Relaxed point defects in InAs (F-43m)

Each is one defect in a periodic cell, named by the atoms that it adds and removes. Nearby atoms may have rearranged, and its site needn't be the most stable one. Unless it was free, the lattice is the bulk crystal's, which may come from another functional.

Co in place of one In atom (As27CoIn26, charge +2), loosely relaxed in r2SCAN+rVV10:
54
Lattice="9.1237 0 -9.1237 0 9.1237 -9.1237 9.1237 9.1237 0" pbc="T T T"
As 10.393 10.416 -16.976
As 16.869 16.918 -16.879
As 13.664 13.655 -16.749
In 9.125 6.118 -15.231
As 10.63 7.607 -13.685
As 7.596 10.624 -13.664
As 13.673 10.643 -13.697
As 10.626 13.656 -13.705
As 16.717 13.658 -13.691
As 13.673 16.684 -13.696
In 12.148 12.157 -12.167
In 15.205 15.187 -12.162
In 9.118 9.111 -12.143
In 15.242 9.129 -12.128
As 10.631 4.561 -10.655
As 7.595 7.582 -10.65
As 4.577 10.621 -10.651
As 13.671 7.612 -10.646
As 10.635 10.638 -10.648
As 7.614 13.693 -10.634
As 13.681 13.657 -10.646
As 10.484 16.918 -10.507
As 16.949 10.435 -10.425
In 6.107 3.001 -9.091
In 3.01 6.12 -9.119
In 9.117 6.084 -9.13
In 15.224 6.122 -9.139
In 6.101 9.111 -9.13
In 12.134 9.113 -9.128
In 9.116 12.149 -9.131
Co 9.107 18.159 -9.139
As 7.597 4.561 -7.611
As 4.559 7.608 -7.617
As 10.634 7.584 -7.613
As 7.596 10.639 -7.615
As 13.656 10.625 -7.611
As 10.617 13.691 -7.627
In 6.076 0.029 -6.083
In 9.079 2.993 -6.122
In 3.032 3.075 -6.096
In 6.064 6.088 -6.073
In 12.147 6.056 -6.101
In 2.988 9.122 -6.132
In 9.117 9.114 -6.115
In 6.076 12.156 -6.101
As 4.555 4.555 -4.568
As 7.6 7.613 -4.577
As 10.635 10.628 -4.597
In 3.032 0.029 -3.052
In 3.052 6.087 -3.058
In 0.026 3.002 -3.023
In 6.082 3.074 -3.036
In 9.108 6.121 -3.029
In 2.996 2.993 -0.051

Co in place of one In atom (As27CoIn26, charge -2, atomic moments summing to 1.9 μB), relaxed in r2SCAN+rVV10:
54
Lattice="9.1237 0 -9.1237 0 9.1237 -9.1237 9.1237 9.1237 0" pbc="T T T"
In 12.118 12.107 -18.194
In 15.268 15.267 -18.176
As 10.516 10.506 -16.854
As 16.887 16.891 -16.897
As 13.683 13.681 -16.747
In 12.118 9.179 -15.254
In 9.177 12.108 -15.251
In 18.173 15.272 -15.271
In 15.271 18.186 -15.271
In 15.185 12.176 -15.187
In 12.179 15.184 -15.191
As 10.64 7.596 -13.712
As 7.596 10.641 -13.703
As 13.683 10.613 -13.687
As 10.625 13.679 -13.687
As 16.744 13.679 -13.685
As 13.684 16.742 -13.687
In 12.158 6.1 -12.155
In 9.126 9.123 -12.181
In 6.095 12.17 -12.154
In 12.184 12.177 -12.185
In 15.192 15.188 -12.178
In 15.256 9.186 -12.114
In 18.193 12.104 -12.112
In 9.201 15.269 -12.102
In 12.101 18.186 -12.098
As 4.546 10.641 -10.651
As 10.648 10.649 -10.651
As 10.648 4.535 -10.648
As 7.599 7.591 -10.647
As 13.712 7.598 -10.642
As 7.604 13.715 -10.646
As 13.686 13.68 -10.624
As 16.862 10.496 -10.507
As 10.479 16.89 -10.479
In 15.258 12.103 -9.174
In 12.102 15.27 -9.191
Co 9.134 0.058 -9.116
In 9.125 6.058 -9.121
In 6.068 9.123 -9.119
In 12.18 9.122 -9.127
In 9.123 12.188 -9.124
As 7.598 4.534 -7.598
As 4.538 7.596 -7.605
As 10.649 7.592 -7.598
As 7.599 10.649 -7.598
As 13.699 10.641 -7.596
As 10.643 13.712 -7.6
In 6.095 6.1 -6.087
In 9.12 9.121 -6.064
In 12.157 12.17 -6.087
As 4.563 4.568 -4.56
As 7.607 7.598 -4.531
As 10.649 10.641 -4.544

Co in place of one In atom (As27CoIn26, charge -4), loosely relaxed in r2SCAN+rVV10:
54
Lattice="9.1237 0 -9.1237 0 9.1237 -9.1237 9.1237 9.1237 0" pbc="T T T"
In 12.051 12.034 -18.154
In 15.275 15.293 -18.13
As 10.343 10.348 -17.028
As 16.882 16.99 -16.904
As 13.655 13.651 -16.776
In 12.05 9.242 -15.327
In 9.214 12.034 -15.321
In 18.116 15.291 -15.297
In 15.164 12.184 -15.178
In 12.155 15.138 -15.212
In 15.225 18.172 -15.242
As 10.624 7.605 -13.741
As 13.673 10.593 -13.699
As 7.573 10.656 -13.71
As 10.591 13.652 -13.715
As 16.76 13.653 -13.672
As 13.68 16.659 -13.69
In 12.138 6.12 -12.157
In 9.113 9.125 -12.204
In 12.19 12.184 -12.212
In 15.206 15.14 -12.169
In 15.297 9.243 -12.067
In 18.145 12.035 -12.068
In 9.236 15.293 -12.092
In 12.131 18.169 -12.138
As 10.647 4.514 -10.664
As 7.6 7.585 -10.651
As 10.639 10.649 -10.659
As 4.541 10.656 -10.669
As 13.716 7.604 -10.643
As 13.698 13.653 -10.617
As 7.605 13.755 -10.638
As 10.465 16.987 -10.484
As 16.996 10.356 -10.369
In 12.079 15.29 -9.257
In 15.299 12.038 -9.226
In 9.118 6.024 -9.128
In 6.05 9.125 -9.135
In 12.182 9.124 -9.129
In 9.117 12.201 -9.13
Co 9.109 18.119 -9.136
As 7.581 4.515 -7.599
As 4.511 7.604 -7.625
As 10.635 7.584 -7.61
As 7.591 10.648 -7.605
As 13.689 10.655 -7.592
As 10.627 13.755 -7.622
In 6.091 6.121 -6.105
In 9.118 9.123 -6.058
In 12.135 12.198 -6.11
As 4.553 4.588 -4.569
As 10.658 10.651 -4.552
As 7.601 7.607 -4.524
In 6.098 3.079 -3.024

Co in place of one In atom (As27CoIn26, charge -3, atomic moments summing to 1.1 μB), relaxed in r2SCAN+rVV10:
54
Lattice="9.1237 0 -9.1237 0 9.1237 -9.1237 9.1237 9.1237 0" pbc="T T T"
In 12.079 12.086 -18.175
In 15.275 15.263 -18.157
As 10.445 10.433 -16.929
As 16.904 16.925 -16.921
As 13.668 13.664 -16.755
In 12.084 9.194 -15.284
In 9.2 12.085 -15.291
In 18.141 15.26 -15.293
In 15.264 18.185 -15.282
In 15.169 12.166 -15.187
In 12.172 15.167 -15.198
As 10.624 7.583 -13.734
As 7.592 10.647 -13.718
As 13.675 10.596 -13.697
As 10.617 13.664 -13.701
As 16.732 13.668 -13.687
As 13.675 16.738 -13.695
In 12.145 6.102 -12.16
In 9.117 9.114 -12.2
In 6.089 12.17 -12.16
In 12.184 12.165 -12.202
In 15.179 15.171 -12.19
In 15.267 9.195 -12.104
In 18.154 12.086 -12.099
In 9.216 15.264 -12.092
In 12.088 18.186 -12.105
As 10.637 4.523 -10.658
As 7.588 7.588 -10.659
As 4.531 10.647 -10.656
As 10.641 10.635 -10.659
As 13.715 7.585 -10.643
As 7.599 13.714 -10.648
As 13.683 13.667 -10.636
As 16.905 10.437 -10.463
As 10.45 16.927 -10.462
In 15.271 12.085 -9.212
In 12.079 15.261 -9.226
In 9.114 6.049 -9.132
In 6.048 9.114 -9.129
In 12.183 9.114 -9.134
Co 18.234 9.14 -9.132
In 9.116 12.178 -9.13
As 7.59 4.522 -7.608
As 4.515 7.584 -7.62
As 10.641 7.587 -7.606
As 7.588 10.635 -7.604
As 13.697 10.647 -7.608
As 10.633 13.712 -7.613
In 6.089 6.103 -6.1
In 9.115 9.114 -6.062
In 12.145 12.168 -6.1
As 4.554 4.568 -4.57
As 7.606 7.585 -4.529
As 10.637 10.648 -4.546

Co in place of one In atom (As27CoIn26, charge -1, atomic moments summing to 2.6 μB), relaxed in r2SCAN+rVV10:
54
Lattice="9.1237 0 -9.1237 0 9.1237 -9.1237 9.1237 9.1237 0" pbc="T T T"
In 12.111 12.115 -18.215
In 15.241 15.249 -18.207
As 10.499 10.51 -16.874
As 16.829 16.841 -16.828
As 13.679 13.674 -16.746
In 12.111 9.18 -15.26
In 9.158 12.115 -15.26
In 15.194 12.174 -15.194
In 12.171 15.19 -15.199
In 18.21 15.25 -15.238
In 15.241 18.228 -15.239
As 10.647 7.609 -13.703
As 7.603 10.649 -13.694
As 13.684 10.623 -13.687
As 10.624 13.674 -13.691
As 16.744 13.675 -13.681
As 13.685 16.731 -13.686
In 12.163 6.102 -12.16
In 9.124 9.125 -12.173
In 6.09 12.176 -12.158
In 12.176 12.175 -12.177
In 15.2 15.191 -12.17
In 15.258 9.182 -12.111
In 18.217 12.12 -12.111
In 9.167 15.25 -12.128
In 12.133 18.227 -12.128
As 10.649 4.553 -10.648
As 7.6 7.596 -10.648
As 13.703 7.61 -10.645
As 4.555 10.649 -10.645
As 10.647 10.649 -10.648
As 7.605 13.706 -10.643
As 13.69 13.675 -10.626
As 16.867 10.519 -10.502
As 10.545 16.841 -10.538
In 15.258 12.119 -9.151
In 12.133 15.251 -9.157
In 9.124 6.071 -9.122
In 6.076 9.125 -9.123
In 12.172 9.126 -9.123
In 9.125 12.179 -9.122
Co 9.118 18.196 -9.128
As 7.6 4.552 -7.597
As 4.547 7.61 -7.599
As 10.647 7.597 -7.599
As 7.6 10.648 -7.599
As 13.692 10.649 -7.601
As 10.644 13.704 -7.602
In 3.039 3.053 -6.082
In 6.089 6.103 -6.081
In 9.124 9.125 -6.071
As 4.563 4.573 -4.56
As 10.646 10.649 -4.551
As 7.603 7.61 -4.54

Co in place of one In atom (As27CoIn26, charge +1, atomic moments summing to 1.3 μB), relaxed in r2SCAN+rVV10:
54
Lattice="9.1237 0 -9.1237 0 9.1237 -9.1237 9.1237 9.1237 0" pbc="T T T"
As 10.501 10.449 -16.878
As 16.841 16.871 -16.847
As 13.69 13.672 -16.742
In 9.119 6.144 -15.231
In 12.138 9.169 -15.24
In 9.154 12.106 -15.244
In 12.17 15.192 -15.208
As 10.659 7.608 -13.687
As 7.611 10.639 -13.678
As 13.689 10.642 -13.687
As 10.636 13.672 -13.688
As 16.745 13.67 -13.687
As 13.691 16.714 -13.687
In 9.129 9.117 -12.157
In 12.167 12.171 -12.166
In 15.212 15.191 -12.164
In 15.237 9.16 -12.142
As 13.687 7.605 -10.656
As 10.647 4.524 -10.638
As 7.611 7.581 -10.645
As 4.578 10.637 -10.643
As 10.644 10.646 -10.646
As 7.613 13.712 -10.642
As 13.69 13.67 -10.632
As 16.869 10.451 -10.508
As 10.531 16.871 -10.534
In 3.02 6.145 -9.129
In 9.129 6.062 -9.126
In 15.236 6.14 -9.115
In 6.1 9.116 -9.125
In 12.155 9.116 -9.13
In 3.012 12.106 -9.104
In 15.248 12.111 -9.127
In 9.125 12.179 -9.128
Co 9.122 18.199 -9.13
As 7.618 4.524 -7.606
As 4.569 7.608 -7.594
As 10.646 7.581 -7.606
As 7.609 10.645 -7.608
As 13.676 10.632 -7.608
As 10.639 13.71 -7.613
In 6.104 0.018 -6.096
In 3.039 3.066 -6.092
In 6.093 6.079 -6.088
In 9.124 9.116 -6.096
In 6.088 12.171 -6.087
As 4.565 4.56 -4.564
As 7.598 7.604 -4.565
As 10.647 10.635 -4.577
In 3.033 0.017 -3.026
In 6.097 3.066 -3.034
In 3.041 6.081 -3.038
In 9.145 6.14 -3.02
In 9.122 12.11 -3.006
